Relaxed structures: amorphous Ba30Al28Hf23Sc19 oxide

A learned potential made each cell by melting and quenching, and DFT then relaxed it at 0 K.

A cell of the glass, with its volume free (Al12Ba12Hf9O60Sc8), relaxed in r2SCAN+rVV10:
101
Lattice="11.5276 0 0 0 11.5276 0 0 0 11.5276" pbc="T T T"
Ba 6.069 1.912 0.046
O 7.011 4.446 0.104
Hf 10.528 1.768 0.201
O 1.512 6.821 0.174
O 4.757 10.979 0.324
Ba 1.536 4.292 0.517
Ba 7.017 7.188 0.572
Hf 3.321 7.619 0.732
Ba 2.092 11.488 0.738
O 6.765 9.663 0.895
Ba 9.086 10.447 0.922
Hf 8.906 4.01 1.04
O 9.436 5.98 1.049
O 8.489 1.828 1.146
O 10.791 3.409 1.451
O 10.796 8.624 1.504
O 2.17 9.076 1.477
O 11.115 0.418 1.607
O 4.846 8.304 2.152
Hf 5.377 10.259 2.288
O 3.263 6.44 2.48
Al 0.741 8.772 2.457
O 6.033 2.773 2.569
O 3.731 11.424 2.79
O 6.507 6.256 2.939
Sc 7.663 1.633 3.006
O 1.685 4.433 3.008
O 7.112 11.124 3.078
O 8.463 3.874 3.316
Al 4.83 6.717 3.335
O 0.617 7.277 3.354
O 1.191 1.749 3.533
Al 1.877 6.072 3.544
Sc 11.25 0.455 3.648
O 0.956 10.163 3.607
Sc 6.515 4.44 3.65
O 9.561 1.56 3.84
Ba 9.544 6.476 3.997
Ba 3.905 2.355 4.116
Al 0.859 3.385 4.094
O 4.665 4.938 4.385
Hf 2.886 10.566 4.46
Al 9.516 3.115 4.613
O 10.883 4.173 4.597
O 4.977 10.098 4.576
O 6.81 1.425 4.929
O 4.669 7.454 4.909
O 9.375 10.733 5.151
Hf 7.479 10.966 5.193
O 2.01 6.117 5.282
O 0.074 0.416 5.745
O 1.68 3.301 5.668
Al 5.429 8.796 5.702
O 2.974 0.431 5.79
O 6.882 4.538 5.766
O 2.565 9.12 5.804
O 7.118 9.094 5.841
Ba 11.412 9.038 5.979
Al 5.124 4.797 6.122
O 9.094 2.722 6.297
O 10.022 6.922 6.428
Hf 3.152 7.221 6.388
Sc 1.47 1.615 6.534
Sc 7.057 2.591 6.496
O 4.911 3.104 6.628
Sc 10.007 0.651 6.889
Ba 0.21 5.118 7.02
O 7.703 0.184 7.186
O 4.342 5.832 7.318
O 4.756 8.475 7.323
O 1.72 7.309 7.832
O 11.394 1.825 7.981
O 10.349 10.432 7.977
Ba 8.318 8.713 8.213
Ba 3.378 10.515 8.205
O 2.502 1.97 8.383
Sc 4.429 2.541 8.476
O 6.998 2.46 8.564
O 5.103 0.676 8.684
Al 6.871 0.682 8.677
Ba 8.564 4.556 8.855
Sc 4.935 7.344 9.13
Al 1.038 1.51 9.263
O 6.402 5.962 9.376
O 1.251 11.288 9.429
Al 11.166 10.576 9.518
Hf 1.314 7.54 9.751
O 5.955 8.845 9.843
O 11.285 6.219 9.89
O 4.62 3.575 10.191
O 3.209 8.221 10.174
O 0.063 8.971 10.186
O 7.202 11.356 10.165
O 10.261 0.159 10.505
Al 5.616 4.946 10.615
O 8.985 8.176 10.743
O 9.484 3.336 10.761
O 0.852 2.115 10.885
Al 6.078 10.216 10.9
O 4.593 6.251 11.276
Hf 10.499 7.312 11.51

A cell of the glass, with its volume free (Al11Ba12Hf10O59Sc7), relaxed in r2SCAN+rVV10:
99
Lattice="11.4175 0 0 0 11.4175 0 0 0 11.4175" pbc="T T T"
Al 7.791 4.34 0.216
O 4.804 7.255 0.224
Al 10.19 8.351 0.572
O 2.502 8.899 0.578
O 0.031 9.623 0.567
Al 10.527 4.997 0.685
O 0.542 4.073 1.048
Al 2.964 0.628 1.104
O 6.323 3.977 1.134
O 10.751 6.746 1.052
Sc 4.403 9.152 1.144
Hf 5.491 2.176 1.163
Ba 3.072 5.059 1.206
O 3.424 2.322 1.322
O 7.047 0.806 1.414
O 9.115 4.115 1.355
Sc 6.4 6.765 1.421
O 4.507 11.304 1.601
O 9.126 9.201 1.745
Ba 9.525 0.357 1.984
O 1.628 0.157 2.123
O 6.224 8.845 2.155
Sc 1.479 9.607 2.166
O 5.175 6.045 2.717
O 7.975 6.761 2.714
O 3.394 9.077 3.007
Hf 5.934 0.017 3.121
O 5.709 1.992 3.343
Hf 7.923 8.639 3.327
Ba 0.976 2.232 3.531
Ba 7.539 4.341 3.565
O 2.317 6.252 3.71
Ba 11.18 6.621 3.66
O 7.627 10.662 3.793
Sc 4.109 7.174 3.914
O 0.828 9.319 4.024
O 10.362 0.187 4.298
O 9.704 8.651 4.664
Sc 3.113 10.144 4.798
O 4.898 11.159 4.814
Al 10.863 9.98 4.854
O 9.345 2.993 5.018
O 2.431 3.348 5.13
O 2.096 0.426 5.175
O 7.317 8.035 5.308
O 4.39 5.659 5.393
O 9.138 5.964 5.394
Al 9.801 1.368 5.539
O 4.151 8.457 5.487
O 0.348 4.755 5.596
Hf 2.428 5.372 5.56
Ba 4.422 2.179 5.763
Al 8.93 7.614 5.9
O 11.362 1.644 6.322
Sc 9.956 4.454 6.34
Ba 6.789 10.24 6.464
O 8.638 0.716 6.6
O 11.041 10.11 6.604
O 1.862 7 6.696
Sc 1.175 3.154 6.922
Ba 6.315 6.037 6.924
O 2.604 10.078 6.928
Hf 1.193 0.121 6.998
Hf 3.306 8.254 7.283
O 2.614 4.456 7.484
O 9.296 7.916 7.605
O 2.204 1.621 7.889
O 5.121 9.061 7.995
O 11.083 3.921 8.106
O 8.705 5.078 8.081
Al 8.577 0.944 8.326
O 5.289 3.762 8.378
O 6.829 1.26 8.509
O 4.15 6.453 8.499
Hf 10.375 9.496 8.459
Al 3.818 4.676 8.75
O 8.872 10.713 8.922
O 0.507 10.896 8.949
Ba 4.272 0.053 9.048
Al 9.474 3.795 9.15
Ba 1.007 6.048 9.053
O 9.627 2.04 9.175
O 6.812 7.338 9.159
Al 6.32 2.716 9.374
O 2.932 8.702 9.351
O 0.232 8.372 9.493
Hf 8.58 6.646 9.584
Hf 4.958 7.949 9.733
O 7.726 3.564 10.069
O 2.848 4.446 10.172
Ba 1.092 2.394 10.326
O 10.04 5.051 10.354
O 9.285 8.332 10.443
Hf 1.487 9.681 10.41
O 5.362 1.94 10.628
O 5.19 9.716 10.738
O 2.442 0.138 10.9
Ba 7.51 10.311 11.02
O 7.668 6.067 11.303

A cell of the glass, with its volume free (Al12Ba13Hf9O61Sc8), relaxed in r2SCAN+rVV10:
103
Lattice="11.6148 0 0 0 11.6148 0 0 0 11.6148" pbc="T T T"
O 1.225 3.553 0.059
O 3.724 1.717 0.159
O 4.875 7.248 0.275
Hf 8.555 9.311 0.298
O 8.88 2.466 0.353
O 7.104 5.175 0.44
Al 8.645 4.202 0.764
O 8.534 11.24 0.957
O 6.677 9.085 1.235
Ba 5.4 3.443 1.265
Sc 1.54 5.045 1.344
Sc 6.503 7.016 1.407
O 9.416 7.774 1.4
Ba 1.777 0.885 1.54
O 10.139 4.791 1.531
O 3.445 5.02 1.838
Al 10.276 6.402 2.106
O 0.423 6.642 2.186
Ba 3.103 8.105 2.195
O 7.827 3.72 2.519
Ba 6.614 11.338 2.74
Ba 10.176 2.558 2.849
O 1.469 10.318 2.999
O 5.523 7.269 3.078
O 1.434 4.086 3.279
O 3.485 0.67 3.585
Ba 10.927 9.135 3.729
Sc 3.309 4.854 3.801
O 10.072 6.488 3.815
O 5.959 2.087 3.95
O 0.625 1.35 4.016
O 2.492 6.648 4.09
O 5.274 4.731 4.271
Sc 0.527 5.883 4.278
O 9.08 10.88 4.305
Hf 7.151 3.662 4.414
O 7.474 5.829 4.518
Al 5.807 6.413 4.555
Al 4.401 1.701 4.683
Hf 1.986 11.265 4.668
O 11.16 4.151 4.871
O 3.33 3.062 4.968
O 6.256 10.257 5.003
Hf 1.281 2.928 5.145
O 8.947 2.897 5.108
Al 8.935 6.477 5.085
O 3.414 10.048 5.36
Sc 8.078 9.905 5.585
O 0.114 7.265 5.672
O 8.962 8.061 5.829
O 0.559 10.294 5.861
O 1.909 4.949 5.986
Al 4.899 10.701 6.004
O 5.254 6.903 6.126
Ba 10.353 0.694 6.151
O 4.707 0.85 6.207
O 1.779 1.181 6.285
Al 10.093 3.788 6.275
Ba 2.719 7.798 6.406
O 6.818 3.753 6.558
O 9.264 5.482 6.56
O 0.083 3.166 7.029
Ba 4.611 4.591 7.202
Hf 10.634 7.351 7.327
O 8.352 10.836 7.309
Al 8.013 4.515 7.596
Al 0.677 10.117 7.639
O 5.271 10.138 7.627
O 9.166 3.219 7.792
Hf 1.316 4.741 7.816
Ba 6.8 8.008 7.937
Ba 6.816 1.195 8.001
O 0.508 8.45 8.114
Hf 2.527 1.155 8.168
O 2.276 10.671 8.176
O 11.03 11.105 8.299
O 2.607 3.244 8.381
O 11.307 5.763 8.391
O 9.38 8.357 8.514
O 2.657 6.053 8.602
O 7.18 5.454 8.821
Sc 3.976 10.125 9.048
Hf 9.338 10.383 9.122
O 4.311 0.802 9.165
O 4.456 8.183 9.481
O 8.855 0.669 9.825
O 1.521 1.404 9.803
Ba 10.603 2.732 9.887
O 7.472 9.908 10.198
Hf 3.606 6.416 10.419
Sc 2.713 2.998 10.542
O 4.122 4.516 10.498
Al 7.746 5.805 10.474
Ba 11.195 7.198 10.639
O 9.248 4.972 10.717
O 10.188 9.598 10.817
Al 4.798 0.654 10.894
O 7.483 7.492 10.911
Sc 5.79 8.912 11.008
O 4.514 10.528 11.033
O 6.401 1.173 11.31
Al 8.154 0.944 11.423
O 2.007 6.608 11.503

A cell of the glass, with its volume free (Al10Ba12Hf9O57Sc8), relaxed in r2SCAN+rVV10:
96
Lattice="11.4376 0 0 0 11.4376 0 0 0 11.4376" pbc="T T T"
O 10.761 9.584 0.014
Ba 0.901 6.065 0.076
Al 4.061 7.471 0.313
O 0.043 1.03 0.444
Ba 7.836 6.879 0.409
Sc 9.716 11.39 0.39
O 8.766 2.115 0.532
Sc 1.484 2.43 0.687
O 5.872 2.111 1.249
O 4.87 8.685 1.369
O 3.225 1.762 1.548
O 3.167 6.488 1.455
Al 4.021 10.267 1.471
O 10.23 3.925 1.729
O 7.398 4.236 1.745
O 2.501 9.508 1.931
Al 8.696 3.1 2.029
O 1.71 4.065 1.979
O 8.632 10.842 2.01
Ba 0.064 9.413 2.447
Al 2.965 5.128 2.572
O 4.791 11.244 2.743
Sc 4.66 2.276 2.758
O 4.527 4.319 2.844
O 7.802 6.869 2.944
Hf 6.416 5.401 3.089
Sc 3.497 7.921 3.08
Ba 6.787 9.233 3.286
Al 9.007 0.388 3.398
O 8.664 2.117 3.486
O 5.176 6.962 3.614
O 10.718 0.09 3.677
O 2.277 6.348 3.764
Ba 11.379 3.046 4.031
O 10.283 8.785 4.582
O 3.585 9.235 4.601
Sc 4.244 11.215 4.682
O 4.685 2.009 4.839
O 7.034 4.739 4.785
O 8.343 11.095 4.926
O 1.964 1.981 4.995
Ba 9.217 6.626 5.17
Al 2.022 5.868 5.43
Hf 10.382 10.529 5.493
O 3.155 4.543 5.573
Al 3.335 2.838 5.683
O 5.808 10.876 5.738
Ba 7.117 2.352 5.789
O 0.347 5.554 5.786
O 10.869 1.13 6.141
Ba 5.211 6.15 6.099
Sc 2.459 9.22 6.276
O 0.771 10.265 6.271
O 3.092 11.189 6.312
O 2.652 7.13 6.516
Hf 1.383 0.841 6.576
O 6.99 8.272 6.667
Hf 7.439 10.29 6.702
O 9.405 10.043 7.209
O 3.178 2.365 7.389
Al 0.031 5.394 7.54
O 9.729 5.657 7.576
O 7.425 0.594 7.795
O 0.52 3.75 7.895
O 6.566 4.829 8.031
O 2.769 9.201 8.254
Ba 4.362 0.018 8.359
Al 6.504 8.045 8.394
O 1.191 1.051 8.525
Ba 10.072 1.371 8.497
O 4.952 7.148 8.51
O 0.809 6.628 8.614
Hf 2.796 7.21 8.653
O 6.57 9.805 8.755
Hf 2.081 3.184 8.953
Hf 8.387 5.159 8.987
O 3.182 5.021 9.092
Ba 10.095 8.49 9.139
O 7.805 7.221 9.22
Al 7.296 11.322 9.438
O 8.839 3.256 9.542
Hf 5.28 5.125 9.639
O 8.863 11.057 10.078
O 6.243 0.961 10.284
O 5.032 3.258 10.33
O 2.684 1.913 10.458
Ba 1.585 10.561 10.521
O 0.704 3.639 10.637
O 7.094 4.819 10.586
O 9.785 5.588 10.578
O 2.756 7.78 10.593
Sc 7.051 2.882 11.107
Sc 10.147 3.657 11.144
O 5.308 6.493 11.105
Hf 4.483 1.519 11.343
O 4.018 10.977 11.299

A cell of the glass, with its volume free (Al12Ba12Hf9O60Sc8), relaxed in r2SCAN+rVV10:
101
Lattice="11.3977 0 0 0 11.3977 0 0 0 11.3977" pbc="T T T"
O 6.127 2.439 0.005
O 10.91 1.561 0.062
O 5.697 10.954 0.096
O 2.368 2.868 0.191
O 0.646 5.294 0.166
O 0.876 8.961 0.198
Sc 7.898 10.169 0.15
O 3.875 5.359 0.372
Hf 4.352 3.32 0.5
O 10.024 7.216 0.461
O 8.02 0.82 0.614
Al 10.572 9.004 0.908
Sc 0.873 7.055 1.038
Ba 2.326 11.353 1.216
Ba 7.638 6.42 1.476
O 4.987 7.361 1.529
O 7.145 8.935 1.488
Hf 6.103 0.966 1.626
Hf 9.903 1.031 1.649
O 9.698 10.379 1.619
O 4.277 1.696 1.841
O 9.532 3.127 1.933
Ba 0.613 3.688 2.097
Al 3.98 6.04 2.14
O 2.191 6.255 2.333
O 4.782 4.367 2.358
O 11.283 8.096 2.47
O 0.376 0.909 2.61
Hf 5.356 9.036 2.606
O 6.849 2.341 2.947
O 3.504 9.722 2.851
O 6.108 10.952 3.03
Al 8.466 3.059 3.333
O 7.426 4.703 3.429
Al 5.936 3.742 3.534
O 9.083 1.211 3.719
O 8.69 7.268 3.653
Al 10.399 7.503 3.868
O 4.176 6.371 4.003
Al 0.731 1.127 4.266
O 10.777 5.806 4.349
Ba 2.105 8.237 4.322
Ba 8.081 9.736 4.33
O 5.909 8.347 4.362
Ba 2.955 4.161 4.549
O 11.376 2.658 4.757
O 2.306 1.36 4.915
O 10.77 8.891 4.932
Ba 4.701 0.618 4.985
O 5.142 3.216 4.967
O 9.048 3.582 4.967
Sc 8.344 5.74 4.966
O 11.372 0.233 5.609
Hf 9.56 1.555 5.64
Hf 5.044 6.96 5.721
Hf 10.892 4.475 5.888
O 6.725 5.842 6.098
Al 10.655 10.097 6.195
O 3.896 8.598 6.399
O 1.361 4.009 6.455
O 8.938 7.656 6.54
O 7.715 1.88 6.627
O 9.154 11.041 6.589
O 3.72 5.653 6.658
O 6.096 10.524 6.709
Sc 1.357 1.968 6.768
O 0.397 6.393 6.821
O 9.272 5.166 6.926
O 10.375 2.706 7.188
Al 10.542 7.536 7.319
Al 5.172 9.239 7.45
O 3.186 2.166 7.544
Ba 5.28 3.591 7.58
O 11.227 9.2 7.584
Sc 7.335 0.193 7.747
Sc 8.457 3.41 7.726
Sc 1.994 5.525 7.688
O 6.057 7.718 7.659
Hf 7.818 6.626 7.951
O 1.082 1.04 8.524
O 7.376 4.82 8.699
O 9.948 6.922 8.874
O 5.855 1.083 9.038
O 1.38 3.939 9.089
Ba 1.931 9.264 9.123
O 4.61 9.704 9.055
Ba 10.329 0.174 9.383
O 8.467 2.257 9.385
O 2.499 6.616 9.37
Hf 2.53 2.133 9.459
O 7.778 11.062 9.654
O 4.011 3.603 9.845
Al 4.909 11.23 9.913
O 7.656 7.38 9.983
O 3.275 0.396 10.226
Al 7.211 1.421 10.314
Ba 10.352 3.961 10.256
Ba 5.06 7.242 10.252
Al 9.355 7.702 10.295
Sc 2.322 4.961 10.539
O 9.646 9.384 10.693

A cell of the glass, with its volume free (Al11Ba12Hf10O59Sc7), relaxed in r2SCAN+rVV10:
99
Lattice="11.4202 0 0 0 11.4202 0 0 0 11.4202" pbc="T T T"
Hf 5.721 0.714 0.018
Al 8.616 5.147 0.122
Ba 5.231 8.425 0.112
O 6.814 10.529 0.138
O 0.429 10.028 0.272
Ba 11.386 1.246 0.522
O 7.191 6.463 0.456
Ba 5.324 4.537 0.698
Al 1.917 4.777 0.819
Sc 2.4 10.15 0.911
Al 10.509 9.089 1.025
O 9.523 10.691 1.015
O 4.213 0.008 1.214
O 6.478 1.857 1.421
O 1.138 3.516 1.733
O 9.242 5.535 1.755
O 0.499 8.009 1.819
O 2.785 5.905 1.855
O 3.381 8.787 2.06
O 1.71 0.12 2.226
Hf 7.945 7.169 2.25
Al 2.19 7.522 2.217
Sc 10.61 4.077 2.306
O 6.574 8.599 2.255
O 9.535 8.399 2.515
Ba 7.682 10.813 2.656
O 4.329 2.627 2.838
Hf 3.403 0.879 2.953
Al 6.122 2.555 3.017
O 6.497 4.245 3.096
O 10.104 2.418 3.179
Sc 11.078 7.211 3.51
O 11.117 5.257 3.898
O 1.805 7.372 3.941
Ba 11.289 0.325 3.969
Ba 2.471 4.314 4.018
O 7.412 6.684 4.074
O 6.834 1.55 4.272
Ba 5.036 8.527 4.314
O 4.308 11.307 4.403
Al 6.445 5.304 4.484
O 2.204 1.506 4.584
O 4.804 5.831 4.924
O 1.571 10.157 5.245
Al 1.552 8.41 5.337
O 11.229 8.025 5.408
Ba 8.98 2.765 5.494
Sc 5.888 0.483 5.705
O 6.808 10.044 5.663
O 7.086 4.473 5.886
Hf 2.706 0.137 5.97
O 2.916 7.958 6.347
O 2.417 4.955 6.44
O 10.528 0.974 6.494
Hf 3.913 6.131 6.718
Ba 11.161 5.752 6.751
Ba 9.624 9.603 6.823
O 5.174 2.178 6.909
O 4.366 10.9 6.943
Al 6.061 3.694 7.038
O 5.335 7.981 7.202
O 6.864 0.316 7.544
O 1.947 0.946 7.664
Hf 6.25 9.787 7.701
O 5.085 4.899 7.806
O 9.425 7.337 7.977
Al 3.687 8.558 7.993
O 7.178 3.041 8.239
O 2.314 9.643 8.245
Hf 11.162 1.223 8.381
O 9.988 3.199 8.437
Al 6.156 1.565 8.525
Ba 2.898 3.332 8.57
Ba 7.198 6.301 8.713
O 3.432 6.922 8.697
O 11.112 10.623 8.718
O 1.012 5.16 8.791
O 7.758 9.45 8.911
Sc 3.403 11.277 8.913
O 4.756 9.649 9.154
O 0.354 7.679 9.334
O 4.716 1.328 9.635
Al 10.046 7.401 9.626
O 0.723 2.44 9.754
Hf 8.544 2.703 9.821
Hf 0.999 9.565 9.792
O 9.675 0.926 9.866
Sc 11.167 4.235 10.001
Hf 1.945 6.498 10.033
O 7.167 1.222 10.055
O 9.535 5.806 10.155
Sc 8.633 10.553 10.53
O 2.323 11.095 10.501
O 7.378 4.161 10.686
O 3.052 4.813 10.85
O 2.413 8.291 10.938
O 9.682 8.61 10.875
O 9.746 3.492 11.413
O 0.616 5.563 11.388
